Relaxed structures: Im-3m Ta(110) on Pnma Pd3B(001)

11 cells of Ta(110) on 2 of Pd3B(001), with [1-13] along [100]; the film is strained by +0.2% and −1.5% in the plane and +0.7% along its normal. The learned potential PET-MAD placed the film on the substrate, for up to three pairs of terminations. DFT then relaxed up to 6 Å on each side of the interface, with the rest of the substrate held and the rest of the film rigid, and the same atoms of each slab alone.

The interface (B20Pd60Ta55), relaxed in r2SCAN+rVV10:
135
Lattice="5.4737 0 0 0 15.2166 0 0 0 35.84" pbc="T T F"
Pd 2.971 1.903 7.039
Pd 4.433 4.304 7.041
Pd 4.435 7.111 7.044
Pd 2.971 9.511 7.039
Pd 4.433 11.912 7.041
Pd 4.435 14.72 7.044
B 0.408 5.708 7.115
B 0.408 13.317 7.115
Pd 1.747 4.311 7.673
Pd 1.749 7.102 7.67
Pd 1.747 11.919 7.673
Pd 1.749 14.71 7.67
Pd 0.22 1.903 7.836
Pd 0.22 9.512 7.836
B 3.281 5.708 8.242
B 3.281 13.316 8.242
B 2.069 1.9 8.859
B 2.069 9.508 8.859
Pd 5.231 5.704 9.351
Pd 5.231 13.312 9.351
Pd 3.689 0.547 9.46
Pd 3.69 3.254 9.459
Pd 3.689 8.155 9.46
Pd 3.69 10.863 9.459
Pd 0.966 0.536 10.168
Pd 0.965 3.266 10.168
Pd 2.51 5.704 10.233
Pd 0.966 8.144 10.168
Pd 0.965 10.874 10.168
Pd 2.51 13.313 10.233
B 4.867 1.901 10.693
B 4.867 9.51 10.693
B 0.604 5.707 11.332
B 0.604 13.316 11.332
Pd 2.945 1.902 11.773
Pd 2.945 9.51 11.773
Pd 4.489 4.346 11.858
Pd 4.489 7.066 11.858
Pd 4.489 11.955 11.858
Pd 4.489 14.674 11.858
Pd 1.762 4.335 12.572
Pd 1.776 7.052 12.551
Pd 0.174 9.507 12.635
Pd 1.764 11.961 12.565
Pd 1.744 14.684 12.576
Pd 0.204 1.911 12.685
B 3.359 5.693 13.092
B 3.335 13.325 13.087
B 2.121 1.928 13.748
B 2.094 9.536 13.702
Pd 5.293 5.706 14.175
Pd 5.233 13.322 14.191
Pd 3.675 0.549 14.313
Pd 3.714 3.297 14.319
Pd 3.675 8.168 14.331
Pd 3.614 10.867 14.394
Pd 0.962 8.155 14.882
Pd 0.861 10.878 14.892
Pd 0.912 0.54 15.007
Pd 0.976 3.299 15.022
Pd 2.527 13.368 15.04
Pd 2.609 5.703 15.077
B 4.824 1.943 15.486
B 4.799 9.467 15.501
B 0.696 5.61 16.086
B 0.492 13.47 16.111
Pd 3.084 1.891 16.694
Pd 4.663 7.078 16.716
Pd 4.481 11.924 16.836
Pd 4.729 4.378 17.078
Pd 4.474 14.709 17.118
Pd 1.889 7.206 17.236
Pd 1.673 11.977 17.171
Pd 0.514 9.535 17.312
Pd 3.266 9.557 17.297
Pd 0.396 1.919 17.384
Pd 1.993 4.314 17.434
Pd 1.716 14.709 17.402
B 3.348 5.889 17.866
B 3.304 13.16 17.939
Ta 3.281 1.962 19.373
Ta 4.257 7.476 19.422
Ta 5.334 12.992 19.423
Ta 4.81 10.27 19.538
Ta 0.269 0.518 19.594
Ta 0.779 3.29 19.615
Ta 1.288 6.073 19.553
Ta 1.815 8.839 19.585
Ta 2.408 11.632 19.603
Ta 3.779 4.654 19.72
Ta 2.884 14.485 19.748
Ta 1.824 1.234 21.884
Ta 4.771 2.622 21.892
Ta 2.273 4.004 21.947
Ta 5.296 5.398 21.933
Ta 2.804 6.783 21.886
Ta 0.307 8.152 21.872
Ta 3.313 9.54 21.893
Ta 0.839 10.906 21.89
Ta 3.841 12.304 21.907
Ta 1.313 13.669 21.908
Ta 4.332 15.076 21.973
Ta 0.322 0.542 24.223
Ta 3.308 1.925 24.223
Ta 0.82 3.309 24.223
Ta 3.805 4.692 24.223
Ta 1.317 6.075 24.223
Ta 4.303 7.459 24.223
Ta 1.815 8.842 24.223
Ta 4.801 10.225 24.223
Ta 2.313 11.609 24.223
Ta 5.298 12.992 24.223
Ta 2.81 14.375 24.223
Ta 1.814 1.234 26.599
Ta 4.8 2.618 26.599
Ta 2.312 4.001 26.599
Ta 5.297 5.385 26.599
Ta 2.809 6.768 26.599
Ta 0.321 8.151 26.599
Ta 3.307 9.534 26.599
Ta 0.819 10.918 26.599
Ta 3.805 12.301 26.599
Ta 1.317 13.684 26.599
Ta 4.302 15.068 26.599
Ta 0.32 0.539 28.821
Ta 3.305 1.923 28.821
Ta 0.817 3.306 28.821
Ta 3.803 4.689 28.821
Ta 1.315 6.072 28.821
Ta 4.3 7.456 28.821
Ta 1.812 8.839 28.821
Ta 4.798 10.222 28.821
Ta 2.31 11.606 28.821
Ta 5.296 12.989 28.821
Ta 2.808 14.372 28.821

The strained slab of Im-3m Ta(110) alone (Ta55), relaxed in r2SCAN+rVV10:
55
Lattice="5.4737 0 0 0 15.2166 0 0 0 22.4" pbc="T T F"
Ta 0.279 0.539 6.605
Ta 3.265 1.922 6.605
Ta 0.777 3.305 6.605
Ta 3.762 4.689 6.605
Ta 1.274 6.072 6.605
Ta 4.26 7.456 6.605
Ta 1.772 8.839 6.605
Ta 4.757 10.222 6.605
Ta 2.269 11.606 6.605
Ta 5.255 12.989 6.605
Ta 2.767 14.372 6.605
Ta 1.772 1.231 8.867
Ta 4.758 2.614 8.868
Ta 2.269 3.997 8.868
Ta 5.255 5.381 8.868
Ta 2.767 6.764 8.868
Ta 0.279 8.147 8.868
Ta 3.265 9.531 8.868
Ta 0.776 10.914 8.868
Ta 3.762 12.297 8.868
Ta 1.274 13.681 8.868
Ta 4.26 15.064 8.868
Ta 0.279 0.539 11.201
Ta 3.265 1.922 11.201
Ta 0.777 3.305 11.201
Ta 3.762 4.689 11.201
Ta 1.274 6.072 11.201
Ta 4.26 7.455 11.201
Ta 1.772 8.839 11.201
Ta 4.758 10.222 11.201
Ta 2.269 11.605 11.201
Ta 5.255 12.989 11.201
Ta 2.767 14.372 11.201
Ta 1.771 1.231 13.577
Ta 4.757 2.615 13.577
Ta 2.269 3.998 13.577
Ta 5.254 5.381 13.577
Ta 2.766 6.765 13.577
Ta 0.278 8.148 13.577
Ta 3.264 9.531 13.577
Ta 0.776 10.915 13.577
Ta 3.761 12.298 13.577
Ta 1.273 13.681 13.577
Ta 4.259 15.065 13.577
Ta 0.276 0.536 15.799
Ta 3.262 1.919 15.799
Ta 0.774 3.303 15.799
Ta 3.759 4.686 15.799
Ta 1.271 6.069 15.799
Ta 4.257 7.453 15.799
Ta 1.769 8.836 15.799
Ta 4.755 10.219 15.799
Ta 2.267 11.602 15.799
Ta 5.252 12.986 15.799
Ta 2.764 14.369 15.799
